Relaxed surfaces of Ag2GeMgTe4 (I-4)

Miller indices refer to the conventional cell with roughly a = 6.4 Å, c = 12.3 Å. A slab's termination, or an adsorbate's site, needn't be the most stable one. Unless it was free, the lattice is the bulk crystal's, which may come from another functional.

A (101) slab (6 Ag, 3 Ge, 3 Mg and 12 Te atoms), relaxed in r2SCAN with the first 11 atoms held:
24
Lattice="6.4079 0 0 -3.2039 7.0011 0 0 0 30.6878" pbc="T T F"
Mg 0 1.301 11.473
Te 1.507 6.177 12.093
Ag 3.204 4.069 12.898
Te 1.524 1.953 13.717
Ag 0 6.836 14.322
Te -1.507 4.639 15.081
Ge 0 2.602 15.746
Te 4.884 0.573 16.397
Mg 3.204 5.37 17.171
Te 1.507 3.244 17.79
Ag 3.204 1.136 18.595
Te 0.973 4.837 7.711
Ag 3.089 6.285 8.306
Ag 2.852 3.374 8.976
Te 1.817 0.716 9.381
Ge 0.009 5.568 10.037
Te -1.524 3.54 10.72
Te -1.663 5.995 19.383
Ag 0.185 4.035 20.175
Te 5.02 1.763 20.597
Ge 3.241 6.693 21.449
Mg 2.819 2.306 22.135
Te 1.687 4.807 22.311
Te 1.404 0.415 23.455

A (110) slab (12 Ag, 6 Ge, 6 Mg and 24 Te atoms), relaxed in r2SCAN with the first 24 atoms held:
48
Lattice="9.0621 0 0 0 12.4499 0 0 0 27.9932" pbc="T T F"
Te 0.012 4.719 11.609
Te 4.543 10.944 11.609
Ag 2.266 3.112 11.731
Mg 6.797 3.112 11.731
Mg 2.266 9.337 11.731
Ag 6.797 9.337 11.731
Te 4.519 4.719 11.854
Te 9.05 10.944 11.854
Ge 0 0 13.997
Ag 4.531 0 13.997
Te 2.143 1.506 13.985
Te 6.919 1.506 14.008
Ag 0 6.225 13.997
Ge 4.531 6.225 13.997
Te 2.388 7.731 14.008
Te 6.674 7.731 13.985
Te 4.543 4.719 16.14
Te 0.012 10.944 16.14
Mg 2.266 3.112 16.262
Ag 6.797 3.112 16.262
Ag 2.266 9.337 16.262
Mg 6.797 9.337 16.262
Te 9.05 4.719 16.385
Te 4.519 10.944 16.385
Te 5.073 11.055 7.442
Te 9.005 4.688 7.481
Ag 3.526 9.117 8.268
Te 6.998 8.283 9.078
Mg 2 4.362 9.239
Te 2.497 1.568 9.264
Te 6.691 1.795 9.307
Ge 8.685 6.323 9.398
Ge 4.726 0.076 9.503
Te 2.168 7.352 9.684
Ag 0.004 0.649 10.076
Ag 5.05 6.862 10.206
Ag 8.543 0.637 17.787
Ag 4.527 6.874 17.917
Te 2.363 1.127 18.309
Ge 8.867 6.301 18.49
Ge 4.908 0.098 18.595
Te 2.034 7.793 18.729
Te 6.902 8.02 18.686
Mg 2.531 10.587 18.754
Te 6.595 2.058 18.915
Ag 1.005 2.892 19.725
Te 4.589 10.913 20.513
Te 8.52 4.83 20.551

A (101) slab (12 Ag, 6 Ge, 6 Mg and 24 Te atoms), relaxed in r2SCAN with the first 26 atoms held:
48
Lattice="7.6994 0 0 -2.3663 11.6534 0 0 0 31.4925" pbc="T T F"
Mg 3.85 5.285 11.473
Mg -1.183 11.112 11.473
Te -0.043 1.886 12.093
Te 2.623 7.713 12.093
Ag 5.033 1.22 12.898
Ag 0 7.047 12.898
Te 3.808 3.629 13.717
Te -1.225 9.455 13.717
Ag 1.183 2.982 14.322
Ag 3.85 8.809 14.322
Te -0.187 5.267 15.081
Te 2.479 11.093 15.081
Ge 5.033 4.744 15.746
Ge 0 10.571 15.746
Te 1.155 1.147 16.397
Te 3.822 6.974 16.397
Mg 6.216 0.679 17.171
Mg 1.183 6.506 17.171
Te 4.99 3.106 17.79
Te -0.043 8.933 17.79
Ag 2.366 2.441 18.595
Ag 5.033 8.267 18.595
Te 1.142 4.849 19.414
Te 3.808 10.676 19.414
Ag 6.216 4.202 20.019
Ag 1.183 10.029 20.019
Te 1.706 8.495 7.798
Te 6.57 2.935 7.867
Ag 6.973 0.415 8.457
Ag -0.486 7.696 9.052
Ag 4.348 2.055 9.206
Te 2.524 4.129 9.318
Te 5.213 9.697 9.441
Ge 2.661 9.287 9.977
Ge 0.105 3.576 10.054
Te 6.502 5.751 10.78
Te 1.474 11.542 10.753
Te 2.184 0.691 20.709
Te 4.796 6.508 20.797
Mg -1.654 8.947 21.147
Ge 7.346 0.438 21.399
Ge 2.283 6.026 21.426
Mg 3.558 2.657 22.029
Te 0.774 8.031 22.235
Te 6.289 2.598 22.293
Ag 2.831 9.633 22.518
Te 5.211 10.421 23.365
Te 2.375 4.567 23.505

A (103) slab (12 Ag, 6 Ge, 6 Mg and 24 Te atoms), relaxed in r2SCAN with the first 18 atoms held:
48
Lattice="11.8913 0 0 3.453 12.3418 0 0 0 24.8498" pbc="T T F"
Ge 9.97 0.537 10.683
Ge 11.697 6.708 10.683
Te 0.505 1.424 11.119
Te 2.232 7.595 11.119
Ag 4.025 5.528 11.554
Ag 5.751 11.699 11.554
Te 4.81 0.399 12.083
Te 6.536 6.57 12.083
Ag 8.244 4.347 12.425
Ag 9.97 10.518 12.425
Te 10.848 5.381 12.776
Te 12.574 11.552 12.776
Mg 12.463 3.167 13.296
Mg 14.189 9.338 13.296
Te 3.195 4.015 13.721
Te 4.921 10.186 13.721
Ge 4.791 1.987 14.167
Ge 6.517 8.157 14.167
Te 6.836 5.674 7.879
Te 8.88 12.326 7.863
Te 11.778 5.702 8.282
Te 13.481 11.638 8.455
Ge 6.381 12.326 8.602
Ag 9.269 4.725 8.653
Ag 10.929 10.803 8.833
Te 4.65 4.375 9.084
Ag 12.177 3.356 9.35
Te 5.798 9.877 9.326
Ag 3.07 9.638 9.516
Mg 7.497 7.685 9.699
Mg 5.794 1.93 9.794
Te 8.465 2.62 10.236
Te 10.028 8.706 10.297
Te 7.295 2.651 14.502
Te 9.041 8.918 14.603
Ag 9.01 0.514 15.223
Ag 3.423 6.359 15.249
Ag 10.741 6.741 15.237
Ag 5.104 12.286 15.504
Te 11.298 2.13 15.62
Te 13.205 8.165 15.633
Mg 7.962 5.018 15.73
Mg 9.324 11.173 16.121
Te 5.942 6.872 16.326
Te 4.044 0.9 16.422
Ge 13.79 10.659 16.521
Te 10.47 4.53 16.912
Te 11.604 11.631 17.579

A (121) slab (8 Ag, 4 Ge, 4 Mg and 16 Te atoms), relaxed in r2SCAN with the first 12 atoms held:
32
Lattice="7.6994 0 0 0.3002 11.8875 0 0 0 25.3272" pbc="T T F"
Te 5.146 7.619 10.812
Ge 2.667 6.841 11.146
Te 3.808 0.061 11.623
Ag 1.483 11.091 11.844
Te 2.623 4.424 12.155
Ag 7.699 3.454 12.542
Te 1.456 8.486 12.785
Mg 6.516 7.704 13.24
Te 7.512 0.845 13.605
Ge 5.033 0.067 13.938
Te 6.475 5.175 14.415
Ag 3.85 4.318 14.636
Te 3.829 11.263 7.33
Ge 7.433 1.451 8.044
Te 2.503 1.868 8.033
Mg 2.056 9.646 8.724
Te 1.697 6.868 8.752
Te 7.642 11.1 9.525
Ag 6.948 5.93 9.598
Ag 4.97 10.147 9.615
Te 6.595 3.26 9.952
Mg 3.945 2.58 10.416
Te 5.115 9.515 14.896
Te 3.613 1.639 15.471
Ag 2.258 8.774 15.5
Mg 1.027 0.531 16.166
Ge 0.641 4.826 16.157
Ag 7.264 9.734 16.402
Te 2.706 6.123 16.496
Ag 5.723 2.214 16.919
Te 0.394 2.903 17.801
Te 1.709 10.284 17.764
